Relaxed surfaces of AlAs (P63mc)

Miller indices refer to the conventional cell with roughly a = 4.0 Å, c = 6.6 Å. A slab's termination, or an adsorbate's site, needn't be the most stable one. Unless it was free, the lattice is the bulk crystal's, which may come from another functional.

A (21-30) slab (16 Al and 16 As atoms), relaxed in r2SCAN+rVV10:
32
Lattice="6.5709 0 0 0 10.5625 0 0 0 23.503" pbc="T T F"
As 2.472 8.394 6.748
As 5.744 5.894 7.241
Al 0.242 8.014 7.508
Al 3.496 6.514 7.801
As 2.511 1.588 7.996
Al 3.133 9.863 8.611
Al 0.293 1.333 8.745
As 5.65 9.804 8.687
Al 6.495 5.311 9.498
As 2.404 5.243 9.561
Al 3.198 2.922 9.914
As 5.678 3.03 9.987
As 2.391 9.047 10.847
Al 6.485 9.043 10.918
Al 3.216 6.769 11.316
As 5.688 6.76 11.336
As 2.403 2.293 12.167
Al 6.502 2.285 12.187
Al 3.2 0.011 12.585
As 5.676 0.007 12.656
As 2.392 6.024 13.516
Al 6.484 6.131 13.589
As 5.689 3.811 13.942
Al 3.21 3.743 14.005
Al 3.579 7.72 14.758
As 2.365 9.812 14.816
Al 6.419 9.753 14.892
As 5.796 7.466 15.507
Al 0.21 2.54 15.702
Al 3.527 1.04 15.995
As 2.459 3.159 16.262
As 5.758 0.66 16.755
